Relaxed structures: V11Co

Films of V11Co with (001) faces were cut to different thicknesses. Each has the bulk's composition, and bare surfaces. Indices refer to the conventional cell of the ordered crystal (Immm). On the cubic axes of the simpler crystal in which V and Co aren't told apart, (001) is of the type {110}. The in-plane lattice was held at the bulk's, and all atoms relaxed.

V11Co (Immm), relaxed in r2SCAN+rVV10:
{"group": "Immm", "cell": {"a": 4.23, "b": 5.905, "c": 12.284}, "sites": [["Co", "2d", 0, 0.5, 0], ["V", "2a", 0, 0, 0], ["V", "4h", 0, 0.2467, 0.5], ["V", "4i", 0, 0, 0.3327], ["V", "4j", 0, 0.5, 0.336], ["V", "8l", 0, 0.2511, 0.1654]]}

The (001) surface of V11Co (Immm), 6.1 Å film, relaxed in r2SCAN:
12
Lattice="5.9207 0 0 0 4.2425 0 0 0 17.0956" pbc="T T F"
V 0 0 6.551
V 2.96 0 6.577
V 1.467 2.121 6.556
V 4.453 2.121 6.556
V 1.467 0 8.548
V 4.454 0 8.548
Co 0 2.121 8.548
V 2.96 2.121 8.548
V 0 0 10.545
V 2.96 0 10.519
V 1.467 2.121 10.539
V 4.453 2.121 10.539

The (001) surface of V11Co (Immm), 6.1 Å film, relaxed in PBEsol:
12
Lattice="5.8679 0 0 0 4.1933 0 0 0 17.0956" pbc="T T F"
V 0 0 6.549
V 2.934 0 6.549
V 1.454 2.097 6.565
V 4.414 2.097 6.565
V 1.456 0 8.548
V 4.412 0 8.548
Co 0 2.097 8.548
V 2.934 2.097 8.548
V 0 0 10.547
V 2.934 0 10.547
V 1.454 2.097 10.531
V 4.414 2.097 10.531

The (001) surface of V11Co (Immm), 6.1 Å film, relaxed in r2SCAN+rVV10:
12
Lattice="5.905 0 0 0 4.2301 0 0 0 17.0956" pbc="T T F"
V 0 0 6.549
V 2.952 0 6.572
V 1.463 2.115 6.554
V 4.442 2.115 6.554
V 1.464 0 8.548
V 4.441 0 8.548
Co 0 2.115 8.548
V 2.952 2.115 8.548
V 0 0 10.547
V 2.952 0 10.523
V 1.463 2.115 10.541
V 4.442 2.115 10.541

The (001) surface of V11Co (Immm), 12.3 Å film, relaxed in r2SCAN:
24
Lattice="5.9207 0 0 0 4.2425 0 0 0 23.2402" pbc="T T F"
V 0 0 6.523
V 2.96 0 6.616
V 1.46 2.121 6.593
V 4.461 2.121 6.593
V 1.462 0 8.529
V 4.459 0 8.529
Co 0 2.121 8.51
V 2.96 2.121 8.546
V 0 0 10.59
V 2.96 0 10.583
V 1.491 2.121 10.605
V 4.43 2.121 10.605
V 1.469 0 12.635
V 4.451 0 12.635
V 2.96 2.121 12.65
V 0 2.121 12.657
V 0 0 14.694
Co 2.96 0 14.73
V 1.498 2.121 14.711
V 4.422 2.121 14.711
V 1.501 0 16.647
V 4.42 0 16.647
V 0 2.121 16.625
V 2.96 2.121 16.718

The (001) surface of V11Co (Immm), 12.3 Å film, relaxed in PBEsol:
24
Lattice="5.8679 0 0 0 4.1933 0 0 0 23.2402" pbc="T T F"
V 0 0 6.538
V 2.934 0 6.594
V 1.447 2.097 6.583
V 4.421 2.097 6.583
V 1.457 0 8.535
V 4.411 0 8.535
Co 0 2.097 8.525
V 2.934 2.097 8.548
V 0 0 10.587
V 2.934 0 10.581
V 1.479 2.097 10.601
V 4.389 2.097 10.601
V 1.455 0 12.639
V 4.413 0 12.639
V 0 2.097 12.659
V 2.934 2.097 12.653
V 0 0 14.692
Co 2.934 0 14.715
V 1.477 2.097 14.705
V 4.391 2.097 14.705
V 0 2.097 16.646
V 1.487 0 16.658
V 4.381 0 16.658
V 2.934 2.097 16.702

The (001) surface of V11Co (Immm), 12.3 Å film, relaxed in r2SCAN+rVV10:
24
Lattice="5.905 0 0 0 4.2301 0 0 0 23.2402" pbc="T T F"
V 0 0 6.526
V 2.952 0 6.615
V 1.457 2.115 6.593
V 4.448 2.115 6.593
V 1.459 0 8.534
V 4.446 0 8.534
Co 0 2.115 8.517
V 2.952 2.115 8.552
V 0 0 10.591
V 2.952 0 10.584
V 1.486 2.115 10.605
V 4.419 2.115 10.605
V 1.466 0 12.635
V 4.439 0 12.635
V 2.952 2.115 12.649
V 0 2.115 12.656
V 0 0 14.688
Co 2.952 0 14.723
V 1.494 2.115 14.706
V 4.411 2.115 14.706
V 1.496 0 16.647
V 4.409 0 16.647
V 0 2.115 16.625
V 2.952 2.115 16.714

The (001) surface of V11Co (Immm), 18.4 Å film, relaxed in r2SCAN:
36
Lattice="5.9207 0 0 0 4.2425 0 0 0 29.3849" pbc="T T F"
V 0 0 6.521
V 2.96 0 6.611
V 1.458 2.121 6.588
V 4.463 2.121 6.588
V 1.462 0 8.526
V 4.459 0 8.526
Co 0 2.121 8.51
V 2.96 2.121 8.541
V 0 0 10.591
V 2.96 0 10.578
V 1.488 2.121 10.6
V 4.433 2.121 10.6
V 2.96 2.121 12.638
V 1.484 0 12.655
V 4.437 0 12.655
V 0 2.121 12.67
V 0 0 14.692
Co 2.96 0 14.692
V 1.497 2.121 14.692
V 4.424 2.121 14.692
V 1.484 0 16.73
V 4.437 0 16.73
V 0 2.121 16.714
V 2.96 2.121 16.747
V 0 0 18.794
V 2.96 0 18.807
V 1.488 2.121 18.785
V 4.433 2.121 18.785
V 2.96 2.121 20.844
V 1.462 0 20.859
V 4.459 0 20.859
Co 0 2.121 20.875
V 2.96 0 22.774
V 1.458 2.121 22.797
V 4.463 2.121 22.797
V 0 0 22.863

The (001) surface of V11Co (Immm), 18.4 Å film, relaxed in PBEsol:
36
Lattice="5.8679 0 0 0 4.1933 0 0 0 29.3849" pbc="T T F"
V 0 0 6.54
V 2.934 0 6.598
V 1.446 2.097 6.586
V 4.421 2.097 6.586
V 1.457 0 8.536
V 4.411 0 8.536
Co 0 2.097 8.527
V 2.934 2.097 8.545
V 0 0 10.59
V 2.934 0 10.585
V 1.476 2.097 10.601
V 4.392 2.097 10.601
V 1.469 0 12.656
V 4.399 0 12.656
V 0 2.097 12.665
V 2.934 2.097 12.65
V 0 0 14.692
Co 2.934 0 14.692
V 1.477 2.097 14.692
V 4.391 2.097 14.692
V 1.469 0 16.729
V 4.399 0 16.729
V 0 2.097 16.72
V 2.934 2.097 16.735
V 0 0 18.795
V 2.934 0 18.8
V 1.476 2.097 18.783
V 4.392 2.097 18.783
V 1.457 0 20.849
V 4.411 0 20.849
V 2.934 2.097 20.84
Co 0 2.097 20.857
V 0 0 22.845
V 2.934 0 22.787
V 1.446 2.097 22.799
V 4.421 2.097 22.799

The (001) surface of V11Co (Immm), 18.4 Å film, relaxed in r2SCAN+rVV10:
36
Lattice="5.905 0 0 0 4.2301 0 0 0 29.3849" pbc="T T F"
V 0 0 6.531
V 2.952 0 6.616
V 1.455 2.115 6.595
V 4.45 2.115 6.595
V 1.458 0 8.537
V 4.447 0 8.537
Co 0 2.115 8.523
V 2.952 2.115 8.552
V 0 0 10.598
V 2.952 0 10.584
V 1.483 2.115 10.606
V 4.422 2.115 10.606
V 2.952 2.115 12.643
V 1.48 0 12.659
V 4.425 0 12.659
V 0 2.115 12.673
V 0 0 14.692
Co 2.952 0 14.692
V 1.493 2.115 14.692
V 4.412 2.115 14.692
V 1.48 0 16.726
V 4.425 0 16.726
V 0 2.115 16.711
V 2.952 2.115 16.741
V 0 0 18.787
V 2.952 0 18.801
V 1.483 2.115 18.779
V 4.422 2.115 18.779
V 1.458 0 20.848
V 4.447 0 20.848
V 2.952 2.115 20.833
Co 0 2.115 20.862
V 2.952 0 22.769
V 1.455 2.115 22.79
V 4.45 2.115 22.79
V 0 0 22.854
